Relaxed surfaces of ZnCdAs4 (F222)

Miller indices refer to the conventional cell with roughly a = 10.9 Å, b = 10.9 Å, c = 4.5 Å. A slab's termination, or an adsorbate's site, needn't be the most stable one. Unless it was free, the lattice is the bulk crystal's, which may come from another functional.

A (100) slab (24 As, 6 Cd and 6 Zn atoms), relaxed in r2SCAN+rVV10 with the first 14 atoms held:
36
Lattice="6.0794 0 0 2.7058 8.4057 0 0 0 30.5298" pbc="T T F"
Zn 5.236 2.101 12.573
Zn 3.549 6.304 12.573
As 0.751 0.964 14.165
As 3.642 3.238 14.165
As 5.144 5.167 14.165
As 8.034 7.441 14.165
Cd 3.04 0 15.265
Cd 1.353 4.203 15.265
As 6.445 1.924 16.364
As 4.027 2.279 16.364
As 4.759 6.127 16.364
As 2.34 6.482 16.364
Zn 0 0 17.957
Zn 4.393 4.203 17.957
Zn 8.777 8.389 8.083
As 5.957 3.175 8.713
As 2.835 5.232 8.714
As 4.337 1.356 8.789
As 4.459 7.05 8.787
Cd 1.978 2.179 10.029
Cd 6.814 6.224 10.037
As 4.855 0.224 10.945
As 3.937 8.18 10.944
As 5.606 4.014 10.98
As 3.179 4.389 10.981
As 4.546 1.078 19.589
As 5.928 3.129 19.589
As 2.791 5.318 19.58
As 4.31 7.29 19.578
Cd 2.197 2.1 19.904
Cd 6.592 6.305 20.855
As 1.161 0.107 21.74
As 3.233 4.096 21.742
As 4.799 0.236 21.839
As 5.675 3.968 21.84
Zn 3.566 6.302 22.387

A (010) slab (24 As, 6 Cd and 6 Zn atoms), relaxed in r2SCAN+rVV10:
36
Lattice="4.5287 0 0 0 10.7665 0 0 0 31.3058" pbc="T T F"
Cd 1.132 2.692 7.742
As 1.721 7.023 8.883
As 0.543 9.127 8.883
As 3.766 1.512 9
As 3.027 3.871 9
Zn 0.132 5.641 10.095
Zn 2.132 10.509 10.095
As 0.624 1.575 11.043
As 1.64 3.808 11.043
As 2.839 6.992 11.078
As 3.955 9.158 11.078
Cd 3.397 2.692 12.804
Cd 1.132 8.075 12.864
As 1.643 1.587 14.558
As 0.621 3.796 14.558
As 3.916 6.979 14.635
As 2.877 9.171 14.635
Zn 0.004 0 15.653
Zn 2.261 5.383 15.653
As 2.877 1.596 16.671
As 3.916 3.788 16.671
As 0.621 6.97 16.748
As 1.643 9.179 16.748
Cd 1.132 2.692 18.442
Cd 3.397 8.075 18.502
As 3.955 1.609 20.228
As 2.839 3.775 20.228
As 1.64 6.958 20.263
As 0.624 9.192 20.263
Zn 2.132 0.258 21.211
Zn 0.132 5.126 21.211
As 3.027 6.895 22.305
As 3.766 9.254 22.305
As 0.543 1.64 22.423
As 1.721 3.743 22.423
Cd 1.132 8.075 23.564

A (100) slab (12 As, 3 Cd and 3 Zn atoms), relaxed in r2SCAN+rVV10 with the first 6 atoms held:
18
Lattice="4.5287 0 0 2.2643 5.6419 0 0 0 28.9376" pbc="T T F"
As 3.913 1.056 12.573
As 2.88 4.586 12.573
Cd 1.132 2.821 13.673
As 2.88 1.056 14.772
As 3.913 4.586 14.772
Zn 0 0 16.364
As 1.629 1.018 7.22
As 5.164 4.624 7.22
Cd 3.397 2.821 8.056
As 0.603 1.089 9.427
As 6.19 4.553 9.427
Zn 2.264 0 10.863
Cd 3.397 2.821 17.288
As 1.545 1.066 18.03
As 5.248 4.576 18.03
As 4.906 1.217 20.218
As 1.887 4.425 20.218
Zn 2.264 0 20.85

A (311) slab (20 As, 5 Cd and 5 Zn atoms), relaxed in r2SCAN+rVV10 with the first 9 atoms held:
30
Lattice="6.0794 0 0 2.5302 8.2899 0 0 0 26.7592" pbc="T T F"
As 0.751 1.728 11.382
Cd 3.883 6.842 12.648
As 6.172 8.289 12.858
As 7.289 4.665 13.061
Zn 5.236 1.898 13.331
As 4.87 4.394 13.292
As 7.674 6.822 14.111
Cd 2.196 3.646 15.378
As 4.485 5.093 15.587
As 7.115 6.375 7.022
As 2.087 2.677 7.509
As 5.741 2.527 7.764
Cd 4.877 5.439 7.947
Zn 5.336 0.127 8.089
As 2.348 4.904 8.482
Cd 2.972 1.736 9.806
As 5.32 3.163 10.099
As 2.924 7.848 10.342
Zn 6.937 5.064 10.512
As 6.561 7.576 10.565
As 5.655 1.482 15.778
As 3.239 1.235 16.092
Zn 5.997 7.02 16.127
As 6.047 3.633 16.836
Cd 0.507 0.553 18.173
Zn 4.045 4.004 18.257
As 2.89 1.877 18.434
As 4.244 6.416 18.453
As 6.566 6.562 18.767
As 4.443 0.476 19.673

A (131) slab (20 As, 5 Cd and 5 Zn atoms), relaxed in r2SCAN+rVV10 with the first 9 atoms held:
30
Lattice="5.8401 0 0 -2.6338 8.4285 0 0 0 26.9461" pbc="T T F"
As -0.657 5.354 11.193
Zn 1.45 3.976 11.373
As 1.801 7.114 12.779
Cd 4.37 2.088 13.469
As -1.134 4.783 13.521
As 2.279 4.857 13.588
As 0.221 0.027 13.987
Zn -0.305 7.078 14.167
As 2.679 1.787 15.573
As 5.15 0.959 7.049
As 3.068 7.125 7.613
As 1.009 2.223 8.224
Cd -0.118 4.565 8.323
As -0.55 7.145 8.254
Zn 3.21 0.941 8.555
As 3.507 4.07 9.933
As 0.542 1.746 10.6
Cd -2.184 7.502 10.739
As 3.959 1.823 10.776
As 2.929 7.87 16.296
Cd 2.575 5.172 16.37
As 0.491 7.943 16.388
As 4.299 3.101 16.807
Zn 0.638 1.762 17.054
As 0.985 4.859 18.532
Cd 1.773 8.412 19.028
As 3.75 2.541 19.153
Zn -1.39 5.064 19.171
As 1.334 2.542 19.281
As 2.46 6.118 20.042
